Relaxed surfaces of Pd5Be4P (P4/mmm)

Miller indices refer to the conventional cell with roughly a = 4.0 Å, c = 16.0 Å. A slab's termination, or an adsorbate's site, needn't be the most stable one. Unless it was free, the lattice is the bulk crystal's, which may come from another functional.

A (100) slab (16 Be, 4 P and 20 Pd atoms), relaxed in RPBE with the first 20 atoms held:
40
Lattice="4.038 0 0 0 16.175 0 0 0 20.3369" pbc="T T F"
Pd 0 0 9.159
Be 2.019 1.42 9.159
Pd 0 2.83 9.159
Be 2.019 4.314 9.159
Pd 0 5.682 9.159
Pd 0 10.493 9.159
Be 2.019 11.861 9.159
Pd 0 13.345 9.159
Be 2.019 14.755 9.159
Pd 2.019 0 11.178
Be 0 1.42 11.178
Pd 2.019 2.83 11.178
Be 0 4.239 11.178
Pd 2.019 5.682 11.178
P 0 7.046 11.178
P 0 9.129 11.178
Pd 2.019 10.493 11.178
Be 0 11.936 11.178
Pd 2.019 13.345 11.178
Be 0 14.756 11.178
P 0 7.012 7.012
P 0 9.163 7.012
Pd 2.019 0 7.183
Be 0 1.441 7.198
Pd 2.019 2.85 7.201
Be 0 4.251 7.191
Pd 2.019 5.729 7.202
Pd 2.019 10.446 7.202
Be 0 11.924 7.191
Pd 2.019 13.325 7.201
Be 0 14.734 7.198
Be 2.019 4.245 13.075
Pd 0 5.524 13.105
Pd 0 10.651 13.105
Be 2.019 11.93 13.075
Pd 0 0 13.15
Be 2.019 1.381 13.154
Pd 0 2.765 13.177
Pd 0 13.41 13.177
Be 2.019 14.794 13.154

A (100) slab (16 Be, 4 P and 20 Pd atoms), relaxed in RPBE with the first 20 atoms held:
40
Lattice="4.038 0 0 0 16.175 0 0 0 20.3369" pbc="T T F"
P 0 7.012 5.762
P 0 9.163 5.762
Pd 2.019 0 5.933
Be 0 1.441 5.948
Be 0 4.251 5.941
Be 0 11.924 5.941
Be 0 14.734 5.948
Pd 2.019 2.85 5.951
Pd 2.019 5.729 5.952
Pd 2.019 10.446 5.952
Pd 2.019 13.325 5.951
Pd 0 0 7.909
Be 2.019 1.42 7.909
Pd 0 2.83 7.909
Be 2.019 4.314 7.909
Pd 0 5.682 7.909
Pd 0 10.493 7.909
Be 2.019 11.861 7.909
Pd 0 13.345 7.909
Be 2.019 14.755 7.909
Pd 2.019 0 9.881
Pd 2.019 2.821 9.881
Pd 2.019 5.73 9.882
Pd 2.019 10.445 9.882
Pd 2.019 13.354 9.881
Be 0 1.406 9.966
Be 0 4.202 9.991
P 0 7.018 10.044
P 0 9.157 10.044
Be 0 11.973 9.991
Be 0 14.769 9.966
Be 2.019 4.235 11.787
Be 2.019 11.94 11.787
Pd 0 0 11.899
Be 2.019 1.375 11.879
Pd 0 2.75 11.932
Pd 0 5.498 11.89
Pd 0 10.677 11.89
Pd 0 13.425 11.932
Be 2.019 14.8 11.879

A (100) slab (16 Be, 4 P and 20 Pd atoms), relaxed in RPBE with the first 20 atoms held:
40
Lattice="4.038 0 0 0 16.175 0 0 0 20.3369" pbc="T T F"
Pd 0 0 5.937
Be 2.019 1.381 5.933
Pd 0 2.765 5.91
Pd 0 13.41 5.91
Be 2.019 14.794 5.933
Be 2.019 4.245 6.012
Pd 0 5.524 5.982
Pd 0 10.651 5.982
Be 2.019 11.93 6.012
Pd 2.019 0 7.909
Be 0 1.42 7.909
Pd 2.019 2.83 7.909
Be 0 4.239 7.909
Pd 2.019 5.682 7.909
P 0 7.046 7.909
P 0 9.129 7.909
Pd 2.019 10.493 7.909
Be 0 11.936 7.909
Pd 2.019 13.345 7.909
Be 0 14.756 7.909
Pd 0 0 9.911
Pd 0 2.828 9.889
Pd 0 5.696 9.94
Pd 0 10.479 9.94
Pd 0 13.347 9.889
Be 2.019 1.406 9.989
Be 2.019 4.344 9.956
Be 2.019 11.831 9.956
Be 2.019 14.769 9.989
Pd 2.019 0 11.928
Be 0 1.45 11.869
Pd 2.019 2.856 11.883
Be 0 4.244 11.882
Pd 2.019 5.733 11.905
Pd 2.019 10.442 11.905
Be 0 11.931 11.882
Pd 2.019 13.319 11.883
Be 0 14.725 11.869
P 0 7.013 12.086
P 0 9.162 12.086

A (100) slab with H added as an adsorbate (32 Be, 1 H, 8 P and 40 Pd atoms), relaxed in RPBE with the first 40 atoms held:
81
Lattice="8.0759 0 0 0 16.175 0 0 0 20.3369" pbc="T T F"
P 0 7.012 5.762
P 4.038 7.012 5.762
P 0 9.163 5.762
P 4.038 9.163 5.762
Pd 2.019 0 5.933
Pd 6.057 0 5.933
Be 0 1.441 5.948
Be 4.038 1.441 5.948
Be 0 4.251 5.941
Be 4.038 4.251 5.941
Be 0 11.924 5.941
Be 4.038 11.924 5.941
Be 0 14.734 5.948
Be 4.038 14.734 5.948
Pd 2.019 2.85 5.951
Pd 6.057 2.85 5.951
Pd 2.019 5.729 5.952
Pd 6.057 5.729 5.952
Pd 2.019 10.446 5.952
Pd 6.057 10.446 5.952
Pd 2.019 13.325 5.951
Pd 6.057 13.325 5.951
Pd 0 0 7.909
Pd 4.038 0 7.909
Be 2.019 1.42 7.909
Be 6.057 1.42 7.909
Pd 0 2.83 7.909
Pd 4.038 2.83 7.909
Be 2.019 4.314 7.909
Be 6.057 4.314 7.909
Pd 0 5.682 7.909
Pd 4.038 5.682 7.909
Pd 0 10.493 7.909
Pd 4.038 10.493 7.909
Be 2.019 11.861 7.909
Be 6.057 11.861 7.909
Pd 0 13.345 7.909
Pd 4.038 13.345 7.909
Be 2.019 14.755 7.909
Be 6.057 14.755 7.909
Pd 6.06 -0.001 9.876
Pd 2.013 2.822 9.88
Pd 6.07 2.826 9.892
Pd 2.015 5.725 9.895
Pd 6.074 5.713 9.895
Pd 2.025 10.447 9.886
Pd 6.059 10.445 9.885
Pd 2.022 13.351 9.883
Pd 6.061 13.351 9.882
Pd 2.023 16.17 9.874
Be 0.003 1.424 9.979
Be 4.044 1.408 9.958
Be 0.012 4.203 9.969
Be 4.047 4.201 10.001
P 0.004 7.019 10.034
P 4.051 7.012 10.043
P 4.043 9.15 10.046
Be 0.004 11.979 9.99
Be 4.044 11.975 9.99
Be 0.003 14.779 9.963
Be 4.043 14.77 9.963
P 0.007 9.166 10.055
Be 2.063 4.243 11.78
Be 2.026 11.947 11.792
Be 6.06 11.945 11.789
Pd 0.004 0.033 11.897
Pd 4.046 0.003 11.893
Be 2.033 1.375 11.87
Be 6.066 1.39 11.87
Pd 4.046 2.753 11.919
Be 6.086 4.216 11.868
Pd 0.023 5.524 11.901
Pd 4.055 5.502 11.89
Pd 0.005 10.697 11.891
Pd 4.042 10.68 11.888
Pd 0.005 13.448 11.931
Pd 4.043 13.426 11.932
Be 2.024 14.804 11.871
Be 6.066 14.803 11.87
Pd 0.055 2.795 11.984
H 7.396 4.257 12.962

A (100) slab with H added as an adsorbate (32 Be, 1 H, 8 P and 40 Pd atoms), relaxed in RPBE with the first 40 atoms held:
81
Lattice="8.0759 0 0 0 16.175 0 0 0 20.3369" pbc="T T F"
P 0 7.012 5.762
P 4.038 7.012 5.762
P 0 9.163 5.762
P 4.038 9.163 5.762
Pd 2.019 0 5.933
Pd 6.057 0 5.933
Be 0 1.441 5.948
Be 4.038 1.441 5.948
Be 0 4.251 5.941
Be 4.038 4.251 5.941
Be 0 11.924 5.941
Be 4.038 11.924 5.941
Be 0 14.734 5.948
Be 4.038 14.734 5.948
Pd 2.019 2.85 5.951
Pd 6.057 2.85 5.951
Pd 2.019 5.729 5.952
Pd 6.057 5.729 5.952
Pd 2.019 10.446 5.952
Pd 6.057 10.446 5.952
Pd 2.019 13.325 5.951
Pd 6.057 13.325 5.951
Pd 0 0 7.909
Pd 4.038 0 7.909
Be 2.019 1.42 7.909
Be 6.057 1.42 7.909
Pd 0 2.83 7.909
Pd 4.038 2.83 7.909
Be 2.019 4.314 7.909
Be 6.057 4.314 7.909
Pd 0 5.682 7.909
Pd 4.038 5.682 7.909
Pd 0 10.493 7.909
Pd 4.038 10.493 7.909
Be 2.019 11.861 7.909
Be 6.057 11.861 7.909
Pd 0 13.345 7.909
Pd 4.038 13.345 7.909
Be 2.019 14.755 7.909
Be 6.057 14.755 7.909
Pd 2.008 0 9.881
Pd 6.071 0.007 9.889
Pd 2.014 2.826 9.877
Pd 6.069 2.82 9.888
Pd 2.024 5.743 9.875
Pd 6.061 5.734 9.876
Pd 2.022 10.445 9.884
Pd 6.06 10.449 9.883
Pd 2.024 13.347 9.88
Pd 6.062 13.35 9.88
Be 0.007 1.404 9.958
Be 4.046 1.407 9.971
Be 0.003 4.197 10.002
Be 4.046 4.202 9.983
P 0.003 7.021 10.044
P 4.044 7.024 10.038
P 0.002 9.159 10.045
P 4.042 9.16 10.042
Be 0.003 11.976 9.984
Be 4.041 11.968 9.985
Be 0 14.783 9.983
Be 4.045 14.773 9.956
Be 2.029 4.25 11.771
Be 6.072 4.244 11.771
Be 2.031 11.938 11.786
Be 6.064 11.941 11.786
Pd 4.053 -0.002 11.881
Be 2.062 1.387 11.865
Pd 4.053 2.758 11.918
Pd 0.007 5.503 11.884
Pd 4.045 5.503 11.879
Pd 0.005 10.69 11.884
Pd 4.045 10.677 11.89
Pd 0.009 13.434 11.935
Pd 4.048 13.421 11.924
Be 2.033 14.787 11.866
Be 6.075 14.792 11.86
Pd 0.054 0.018 11.952
Be 6.104 1.39 11.96
Pd 0.067 2.744 11.966
H 7.379 1.387 12.993

A (100) slab with H added as an adsorbate (32 Be, 1 H, 8 P and 40 Pd atoms), relaxed in RPBE with the first 40 atoms held:
81
Lattice="8.0759 0 0 0 16.175 0 0 0 20.3369" pbc="T T F"
Pd 0 0 5.937
Pd 4.038 0 5.937
Be 2.019 1.381 5.933
Be 6.057 1.381 5.933
Pd 0 2.765 5.91
Pd 4.038 2.765 5.91
Pd 0 13.41 5.91
Pd 4.038 13.41 5.91
Be 2.019 14.794 5.933
Be 6.057 14.794 5.933
Be 2.019 4.245 6.012
Be 6.057 4.245 6.012
Pd 0 5.524 5.982
Pd 4.038 5.524 5.982
Pd 0 10.651 5.982
Pd 4.038 10.651 5.982
Be 2.019 11.93 6.012
Be 6.057 11.93 6.012
Pd 2.019 0 7.909
Pd 6.057 0 7.909
Be 0 1.42 7.909
Be 4.038 1.42 7.909
Pd 2.019 2.83 7.909
Pd 6.057 2.83 7.909
Be 0 4.239 7.909
Be 4.038 4.239 7.909
Pd 2.019 5.682 7.909
Pd 6.057 5.682 7.909
P 0 7.046 7.909
P 4.038 7.046 7.909
P 0 9.129 7.909
P 4.038 9.129 7.909
Pd 2.019 10.493 7.909
Pd 6.057 10.493 7.909
Be 0 11.936 7.909
Be 4.038 11.936 7.909
Pd 2.019 13.345 7.909
Pd 6.057 13.345 7.909
Be 0 14.756 7.909
Be 4.038 14.756 7.909
Pd 0.012 0.002 9.914
Pd 0.016 2.825 9.898
Pd 4.029 2.834 9.888
Pd 0.006 5.7 9.939
Pd 4.045 5.712 9.942
Pd 0.001 10.478 9.941
Pd 4.041 10.473 9.942
Pd 0.006 13.341 9.889
Pd 4.042 13.337 9.889
Pd 4.031 16.172 9.905
Be 2.027 1.396 9.968
Be 6.069 1.404 9.998
Be 2.026 4.337 9.978
Be 6.063 4.347 9.952
Be 2.022 11.832 9.953
Be 6.06 11.827 9.953
Be 2.023 14.784 10
Be 6.064 14.774 9.977
Be 0.01 4.246 11.849
Be 4.083 1.442 11.864
Pd 2.079 2.824 11.924
Pd 6.072 2.861 11.868
Be 4.055 4.253 11.856
Pd 2.02 5.728 11.916
Pd 6.062 5.743 11.905
Pd 2.022 10.448 11.907
Pd 6.063 10.44 11.91
Be 0.006 11.935 11.874
Be 4.047 11.928 11.876
Pd 2.024 13.33 11.882
Pd 6.063 13.317 11.874
Be 0.013 14.724 11.856
Be 4.046 14.722 11.858
Pd 6.067 16.171 11.911
Pd 2.071 0.02 11.969
Be 0.042 1.445 11.955
P 0.008 7.015 12.086
P 4.041 7.015 12.09
P 0.007 9.162 12.084
P 4.041 9.166 12.092
H 1.322 1.444 12.96

A (100) slab with H added as an adsorbate (32 Be, 1 H, 8 P and 40 Pd atoms), relaxed in RPBE with the first 40 atoms held:
81
Lattice="8.0759 0 0 0 16.175 0 0 0 20.3369" pbc="T T F"
Pd 0 0 5.937
Pd 4.038 0 5.937
Be 2.019 1.381 5.933
Be 6.057 1.381 5.933
Pd 0 2.765 5.91
Pd 4.038 2.765 5.91
Pd 0 13.41 5.91
Pd 4.038 13.41 5.91
Be 2.019 14.794 5.933
Be 6.057 14.794 5.933
Be 2.019 4.245 6.012
Be 6.057 4.245 6.012
Pd 0 5.524 5.982
Pd 4.038 5.524 5.982
Pd 0 10.651 5.982
Pd 4.038 10.651 5.982
Be 2.019 11.93 6.012
Be 6.057 11.93 6.012
Pd 2.019 0 7.909
Pd 6.057 0 7.909
Be 0 1.42 7.909
Be 4.038 1.42 7.909
Pd 2.019 2.83 7.909
Pd 6.057 2.83 7.909
Be 0 4.239 7.909
Be 4.038 4.239 7.909
Pd 2.019 5.682 7.909
Pd 6.057 5.682 7.909
P 0 7.046 7.909
P 4.038 7.046 7.909
P 0 9.129 7.909
P 4.038 9.129 7.909
Pd 2.019 10.493 7.909
Pd 6.057 10.493 7.909
Be 0 11.936 7.909
Be 4.038 11.936 7.909
Pd 2.019 13.345 7.909
Pd 6.057 13.345 7.909
Be 0 14.756 7.909
Be 4.038 14.756 7.909
Pd 4.005 0 9.913
Pd 8.069 0 9.877
Pd 0.013 2.81 9.914
Pd 4.052 2.834 9.886
Pd 0.005 5.695 9.941
Pd 4.044 5.693 9.943
Pd 0.005 10.48 9.941
Pd 4.044 10.482 9.943
Pd 4.052 13.341 9.886
Pd 0.013 13.365 9.914
Be 2.018 1.413 9.975
Be 6.061 1.396 9.983
Be 2.019 4.341 9.959
Be 6.067 4.342 9.96
Be 2.019 11.834 9.959
Be 6.067 11.833 9.96
Be 2.018 14.762 9.975
Be 6.061 14.779 9.983
Pd 6.02 0 11.907
Be 0.06 1.298 11.948
Be 4.069 1.493 11.868
Pd 6.099 2.843 11.882
Pd 2.04 2.864 11.877
Be 4.083 4.214 11.867
Be 0.017 4.267 11.865
Pd 2.04 5.747 11.907
Pd 6.064 5.739 11.911
Pd 2.04 10.428 11.907
Pd 6.064 10.436 11.911
Be 0.017 11.908 11.865
Be 4.083 11.961 11.867
Pd 2.04 13.311 11.877
Pd 6.099 13.332 11.882
Be 4.069 14.682 11.868
Be 0.06 14.877 11.948
Pd 2.125 0 11.954
P 0.02 7.005 12.103
P 4.055 7.018 12.079
P 0.02 9.17 12.103
P 4.055 9.157 12.079
H 0.705 0 12.972

A (100) slab with S added as an adsorbate (32 Be, 8 P, 40 Pd and 1 S atoms), relaxed in RPBE with the first 40 atoms held:
81
Lattice="8.0759 0 0 0 16.175 0 0 0 20.3369" pbc="T T F"
P 0 7.012 5.762
P 4.038 7.012 5.762
P 0 9.163 5.762
P 4.038 9.163 5.762
Pd 2.019 0 5.933
Pd 6.057 0 5.933
Be 0 1.441 5.948
Be 4.038 1.441 5.948
Be 0 4.251 5.941
Be 4.038 4.251 5.941
Be 0 11.924 5.941
Be 4.038 11.924 5.941
Be 0 14.734 5.948
Be 4.038 14.734 5.948
Pd 2.019 2.85 5.951
Pd 6.057 2.85 5.951
Pd 2.019 5.729 5.952
Pd 6.057 5.729 5.952
Pd 2.019 10.446 5.952
Pd 6.057 10.446 5.952
Pd 2.019 13.325 5.951
Pd 6.057 13.325 5.951
Pd 0 0 7.909
Pd 4.038 0 7.909
Be 2.019 1.42 7.909
Be 6.057 1.42 7.909
Pd 0 2.83 7.909
Pd 4.038 2.83 7.909
Be 2.019 4.314 7.909
Be 6.057 4.314 7.909
Pd 0 5.682 7.909
Pd 4.038 5.682 7.909
Pd 0 10.493 7.909
Pd 4.038 10.493 7.909
Be 2.019 11.861 7.909
Be 6.057 11.861 7.909
Pd 0 13.345 7.909
Pd 4.038 13.345 7.909
Be 2.019 14.755 7.909
Be 6.057 14.755 7.909
Pd 2.019 0 9.88
Pd 6.057 0 9.906
Pd 2.019 2.804 9.908
Pd 6.057 2.838 9.864
Pd 2.019 5.725 9.869
Pd 6.057 5.746 9.875
Pd 6.057 10.429 9.874
Pd 2.019 10.45 9.869
Pd 6.057 13.337 9.864
Pd 2.019 13.371 9.908
Be 0.011 1.417 9.961
Be 4.027 1.417 9.961
Be 0.004 4.218 9.988
Be 4.034 4.218 9.988
P 0.005 7.02 10.034
P 4.033 7.02 10.034
P 0.005 9.155 10.033
P 4.033 9.155 10.033
Be 0.004 11.957 9.988
Be 4.034 11.957 9.988
Be 0.011 14.758 9.962
Be 4.027 14.758 9.962
Be 6.057 1.417 11.836
Be 2.019 4.241 11.781
Be 6.057 4.28 11.777
Be 2.019 11.933 11.78
Be 6.057 11.894 11.777
Be 6.057 14.758 11.836
Pd 4.122 0 11.928
Pd 7.992 0 11.928
Pd 4.082 2.788 11.913
Pd 8.032 2.788 11.913
Pd 0.009 5.529 11.887
Pd 4.029 5.529 11.887
Pd 0.009 10.645 11.887
Pd 4.029 10.645 11.887
Pd 4.082 13.386 11.914
Pd 8.032 13.386 11.914
Be 2.019 1.484 11.967
Be 2.019 14.69 11.967
S 2.019 -0.001 13.409

A (100) slab with S added as an adsorbate (32 Be, 8 P, 40 Pd and 1 S atoms), relaxed in RPBE with the first 40 atoms held:
81
Lattice="8.0759 0 0 0 16.175 0 0 0 20.3369" pbc="T T F"
Pd 0 0 5.937
Pd 4.038 0 5.937
Be 2.019 1.381 5.933
Be 6.057 1.381 5.933
Pd 0 2.765 5.91
Pd 4.038 2.765 5.91
Pd 0 13.41 5.91
Pd 4.038 13.41 5.91
Be 2.019 14.794 5.933
Be 6.057 14.794 5.933
Be 2.019 4.245 6.012
Be 6.057 4.245 6.012
Pd 0 5.524 5.982
Pd 4.038 5.524 5.982
Pd 0 10.651 5.982
Pd 4.038 10.651 5.982
Be 2.019 11.93 6.012
Be 6.057 11.93 6.012
Pd 2.019 0 7.909
Pd 6.057 0 7.909
Be 0 1.42 7.909
Be 4.038 1.42 7.909
Pd 2.019 2.83 7.909
Pd 6.057 2.83 7.909
Be 0 4.239 7.909
Be 4.038 4.239 7.909
Pd 2.019 5.682 7.909
Pd 6.057 5.682 7.909
P 0 7.046 7.909
P 4.038 7.046 7.909
P 0 9.129 7.909
P 4.038 9.129 7.909
Pd 2.019 10.493 7.909
Pd 6.057 10.493 7.909
Be 0 11.936 7.909
Be 4.038 11.936 7.909
Pd 2.019 13.345 7.909
Pd 6.057 13.345 7.909
Be 0 14.756 7.909
Be 4.038 14.756 7.909
Pd 0 0 9.904
Pd 4.038 0 9.929
Pd 0 2.807 9.925
Pd 4.038 2.844 9.875
Be 2.016 4.359 9.949
Be 6.06 4.359 9.949
Pd 0 5.7 9.937
Pd 4.038 5.712 9.939
Pd 0 10.475 9.937
Pd 4.038 10.463 9.939
Be 2.016 11.816 9.949
Be 6.06 11.816 9.949
Pd 4.038 13.331 9.875
Pd 0 13.368 9.925
Be 2.014 1.419 9.981
Be 6.062 1.419 9.981
Be 2.014 14.756 9.981
Be 6.062 14.756 9.981
Be 4.038 1.473 11.826
Be 0 4.25 11.847
Be 0 11.925 11.847
Be 4.038 14.703 11.826
Pd 2.057 2.894 11.865
Pd 6.019 2.894 11.865
Be 4.038 4.301 11.864
Pd 2.013 5.769 11.898
Pd 6.062 5.769 11.898
Pd 2.013 10.406 11.898
Pd 6.062 10.406 11.898
Be 4.038 11.874 11.864
Pd 2.057 13.281 11.865
Pd 6.019 13.281 11.865
Pd 2.11 0 11.951
Pd 5.966 0 11.951
Be 0 1.544 12.015
Be 0 14.631 12.015
P 0 7.014 12.098
P 4.038 7.006 12.11
P 0 9.161 12.098
P 4.038 9.169 12.11
S 0 0 13.393
